Relaxed structures: I4/mmm Bi2O2Te(101) on P42/mnm TiO2(110)

3 cells of Bi2O2Te(101) on 4 of TiO2(110), with [13-1] along [1-12]; the film is strained by −0.9% and −2.5% in the plane and +1.6% along its normal. The learned potential PET-MAD placed the film on the substrate, for up to three pairs of terminations. DFT then relaxed up to 6 Å on each side of the interface, with the rest of the substrate held and the rest of the film rigid, and the same atoms of each slab alone.

The interface (36 Bi, 132 O, 18 Te and 48 Ti atoms), relaxed in r2SCAN+rVV10:
234
Lattice="5.9148 6.4877 0 -5.9148 6.4877 0 0 0 56" pbc="T T F"
O -5.905 6.484 6.801
O -2.947 6.484 6.801
O 0.01 6.484 6.801
O 2.967 6.484 6.801
O -1.474 2.026 7.929
O 1.484 2.026 7.929
O -1.473 4.46 7.935
O 1.485 4.46 7.935
Ti -4.418 6.491 7.863
Ti -1.461 6.491 7.863
Ti 1.497 6.491 7.863
Ti 4.454 6.491 7.863
O -1.474 8.514 7.929
O 1.484 8.514 7.929
O -1.473 10.948 7.935
O 1.485 10.948 7.935
Ti -2.954 3.245 8.257
Ti 0.004 3.245 8.257
Ti -2.954 9.732 8.257
Ti 0.003 9.732 8.257
O 0 0.003 9.34
O -2.957 6.491 9.34
O 0 6.491 9.34
O 2.958 6.491 9.34
O 0 3.242 10.054
O -2.957 9.73 10.054
O 0 9.73 10.054
O 2.957 9.73 10.054
Ti -5.903 6.487 11.192
Ti -2.946 6.487 11.192
Ti 0.012 6.487 11.192
Ti 2.969 6.487 11.192
O -4.437 5.187 11.3
O -1.48 5.187 11.3
O 1.478 5.187 11.3
O 4.435 5.187 11.3
O -4.437 7.786 11.301
O -1.479 7.786 11.301
O 1.478 7.786 11.301
O 4.436 7.786 11.301
Ti -1.479 3.243 11.412
Ti 1.478 3.243 11.412
Ti -1.479 9.731 11.412
Ti 1.478 9.731 11.412
O -2.957 3.244 12.588
O 0 3.244 12.588
O 2.957 3.244 12.588
O 0 9.732 12.588
O 0 0 13.292
O -2.957 6.488 13.292
O 0 6.488 13.292
O 2.957 6.488 13.292
O -1.479 1.974 14.562
O 1.479 1.974 14.562
Ti -2.957 3.244 14.562
Ti 0 3.244 14.562
Ti 2.957 3.244 14.562
O -1.479 4.514 14.562
O 1.479 4.514 14.562
Ti -4.436 6.488 14.562
Ti -1.479 6.488 14.562
Ti 1.479 6.488 14.562
Ti 4.436 6.488 14.562
O -1.479 8.462 14.562
O 1.479 8.462 14.562
Ti 0 9.732 14.562
O -1.479 11.001 14.562
O 1.479 11.001 14.562
O 0 0 15.832
O -2.957 6.488 15.832
O 0 6.488 15.832
O 2.957 6.488 15.832
O -2.957 3.244 16.536
O 0 3.244 16.536
O 2.957 3.244 16.536
O 0 9.732 16.536
Ti 0 0 17.806
Ti -1.479 3.244 17.806
Ti 1.479 3.244 17.806
O -4.436 5.218 17.806
O -1.479 5.218 17.806
O 1.479 5.218 17.806
O 4.436 5.218 17.806
Ti -2.957 6.488 17.806
Ti 0 6.488 17.806
Ti 2.957 6.488 17.806
O -4.436 7.758 17.806
O -1.479 7.758 17.806
O 1.479 7.758 17.806
O 4.436 7.758 17.806
Ti -1.479 9.732 17.806
Ti 1.479 9.732 17.806
O -2.957 3.244 19.076
O 0 3.244 19.076
O 2.957 3.244 19.076
O 0 9.732 19.076
O 0 0 19.78
O -2.957 6.488 19.78
O 0 6.488 19.78
O 2.957 6.488 19.78
Ti -4.436 6.48 20.98
Ti -1.481 6.478 20.975
Ti 1.479 6.476 20.971
Ti 4.439 6.478 20.975
O -1.481 1.955 21.063
O 1.479 1.954 21.064
Ti 0.002 3.241 21.125
O -1.482 4.536 21.051
O 1.478 4.537 21.05
O -1.476 8.442 21.063
O 1.479 8.443 21.061
Ti -2.957 9.728 21.124
Ti 0.001 9.727 21.105
Ti 2.959 9.727 21.106
O -1.477 11.024 21.051
O 1.478 11.024 21.051
O 0.001 6.484 22.342
O 2.957 6.483 22.343
O -2.957 6.481 22.351
O -0.001 12.968 22.351
O -2.958 3.267 23.017
O -0.002 3.269 23.014
O 2.958 3.269 23.014
O 0 9.755 23.017
Ti 0.001 6.5 24.139
Ti 2.957 6.5 24.139
Ti -0.001 0.017 24.152
Ti -2.956 6.504 24.151
Ti -1.5 3.247 24.422
Ti 1.481 3.253 24.43
O -4.436 7.733 24.439
O -1.472 7.734 24.443
O 1.479 7.734 24.447
O 4.43 7.733 24.443
Ti -1.455 9.734 24.421
Ti 1.479 9.729 24.419
O -4.436 5.293 24.496
O -1.47 5.288 24.487
O 1.478 5.285 24.478
O 4.428 5.288 24.487
O -2.962 3.288 25.546
O -0.004 3.253 25.536
O 2.962 3.255 25.537
O 0.005 9.777 25.547
Bi -0.482 4.247 27.896
Bi 3.478 4.247 27.896
Bi 1.499 10.742 27.874
O -2.486 5.45 28.121
O 1.499 5.416 28.128
O -0.433 11.937 28.125
Te 1.498 2.059 28.891
Te -0.477 8.502 28.928
Te 3.476 8.503 28.926
O -4.418 4.942 29.982
O -0.487 4.979 30.001
O 3.489 4.976 30
Bi -2.455 6.168 30.165
Bi 1.501 6.162 30.176
Bi 5.452 6.17 30.168
Bi -0.479 3.26 31.563
Bi -2.438 9.748 31.563
Bi 1.5 9.738 31.564
O -2.445 4.435 31.918
O 1.499 4.443 31.91
O -0.47 10.921 31.918
Te -4.417 7.381 32.892
Te -0.476 7.377 32.896
Te 3.473 7.378 32.897
O -0.473 3.831 33.79
O 3.47 3.831 33.79
O 1.499 10.319 33.79
Bi -2.445 4.989 34.163
Bi 1.499 4.989 34.163
Bi -0.473 11.476 34.163
Bi -0.473 2.11 35.368
Bi -2.445 8.598 35.368
Bi 1.498 8.598 35.368
O -2.445 3.275 35.742
O 1.498 3.275 35.742
O -0.474 9.763 35.742
Te -4.417 6.221 36.694
Te -0.473 6.221 36.694
Te 3.47 6.221 36.694
O -0.473 2.671 37.648
O -2.445 9.158 37.648
O 1.499 9.158 37.648
Bi -2.444 3.828 38.022
Bi 1.499 3.828 38.022
Bi -0.473 10.315 38.022
Bi -0.473 0.95 39.227
Bi -2.445 7.437 39.227
Bi 1.498 7.437 39.227
O 1.498 2.114 39.601
O -0.474 8.602 39.601
O 3.47 8.602 39.601
Te -4.417 5.06 40.553
Te -0.473 5.06 40.553
Te 3.47 5.06 40.553
O -0.473 1.51 41.507
O -2.445 7.997 41.507
O 1.499 7.997 41.507
Bi 1.499 2.667 41.88
Bi -0.473 9.155 41.88
Bi 3.47 9.154 41.88
Bi -2.445 6.276 43.086
Bi 1.498 6.276 43.086
Bi 5.442 6.276 43.086
O -4.417 7.441 43.46
O -0.474 7.441 43.46
O 3.469 7.441 43.46
Te -0.473 3.899 44.412
Te 3.47 3.899 44.412
Te 1.498 10.387 44.412
O -2.443 6.86 45.35
O 1.5 6.86 45.35
O 5.444 6.86 45.35
Bi -4.415 8.063 45.667
Bi -0.472 8.064 45.667
Bi 3.471 8.063 45.667
Bi -2.446 5.131 47.005
Bi 1.497 5.131 47.005
Bi -0.474 11.618 47.005
O -4.416 6.317 47.25
O -0.473 6.317 47.25
O 3.471 6.317 47.25
Te -0.469 2.759 48.38
Te -2.44 9.247 48.38
Te 1.503 9.247 48.38
O -2.445 5.88 49.052
O 1.498 5.88 49.052
O -0.473 12.368 49.052
Bi -4.423 7.028 49.309
Bi -0.479 7.028 49.309
Bi 3.464 7.028 49.309

The strained slab of I4/mmm Bi2O2Te(101) alone (36 Bi, 36 O and 18 Te atoms), relaxed in r2SCAN+rVV10:
90
Lattice="5.9148 6.4877 0 -5.9148 6.4877 0 0 0 34.56" pbc="T T F"
Bi -0.474 4.288 6.589
Bi 3.469 4.287 6.589
Bi 1.497 10.775 6.59
O -2.444 5.45 6.835
O 1.499 5.451 6.834
O -0.473 11.938 6.835
Te 1.497 2.089 7.53
Te -0.474 8.577 7.53
Te 3.47 8.577 7.53
O -4.418 5 8.633
O -0.474 5 8.633
O 3.469 5 8.632
Bi -2.446 6.185 8.876
Bi 1.498 6.185 8.875
Bi 5.441 6.186 8.876
Bi -0.472 3.248 10.249
Bi -2.444 9.736 10.249
Bi 1.499 9.736 10.249
O -2.444 4.47 10.546
O 1.499 4.469 10.546
O -0.472 10.957 10.546
Te -4.416 7.433 11.516
Te -0.473 7.433 11.516
Te 3.47 7.433 11.516
O -0.472 3.88 12.437
O 3.471 3.88 12.437
O 1.5 10.368 12.437
Bi -2.443 5.037 12.81
Bi 1.5 5.037 12.81
Bi -0.472 11.525 12.81
Bi -0.472 2.159 14.015
Bi -2.444 8.647 14.015
Bi 1.499 8.647 14.015
O -2.444 3.323 14.389
O 1.499 3.323 14.389
O -0.473 9.811 14.389
Te -4.416 6.27 15.341
Te -0.472 6.27 15.341
Te 3.471 6.27 15.341
O -0.472 2.719 16.296
O -2.444 9.207 16.296
O 1.5 9.207 16.296
Bi -2.443 3.876 16.669
Bi 1.5 3.876 16.669
Bi -0.472 10.364 16.669
Bi -0.472 0.998 17.874
Bi -2.444 7.486 17.874
Bi 1.499 7.486 17.874
O 1.499 2.163 18.248
O -0.473 8.65 18.248
O 3.471 8.65 18.248
Te -4.416 5.109 19.2
Te -0.472 5.109 19.2
Te 3.471 5.109 19.2
O -0.472 1.558 20.155
O -2.444 8.046 20.155
O 1.5 8.046 20.155
Bi -2.443 2.715 20.528
Bi 1.5 2.715 20.528
Bi -0.472 9.203 20.528
Bi -2.444 6.325 21.733
Bi 1.499 6.325 21.733
Bi 5.442 6.325 21.733
O -4.416 7.489 22.107
O -0.473 7.49 22.107
O 3.471 7.49 22.107
Te -0.472 3.948 23.059
Te 3.471 3.948 23.059
Te 1.499 10.436 23.059
O -2.442 6.909 23.997
O 1.501 6.909 23.997
O 5.445 6.909 23.997
Bi -4.415 8.112 24.314
Bi -0.471 8.112 24.314
Bi 3.472 8.112 24.314
Bi -2.445 5.179 25.652
Bi 1.498 5.179 25.652
Bi -0.473 11.667 25.652
O -4.415 6.366 25.897
O -0.472 6.366 25.897
O 3.472 6.366 25.897
Te -0.468 2.808 27.027
Te -2.439 9.295 27.027
Te 1.504 9.295 27.027
O -2.444 5.928 27.699
O 1.499 5.928 27.699
O -0.472 12.416 27.699
Bi -4.422 7.076 27.956
Bi -0.478 7.076 27.956
Bi 3.465 7.076 27.956
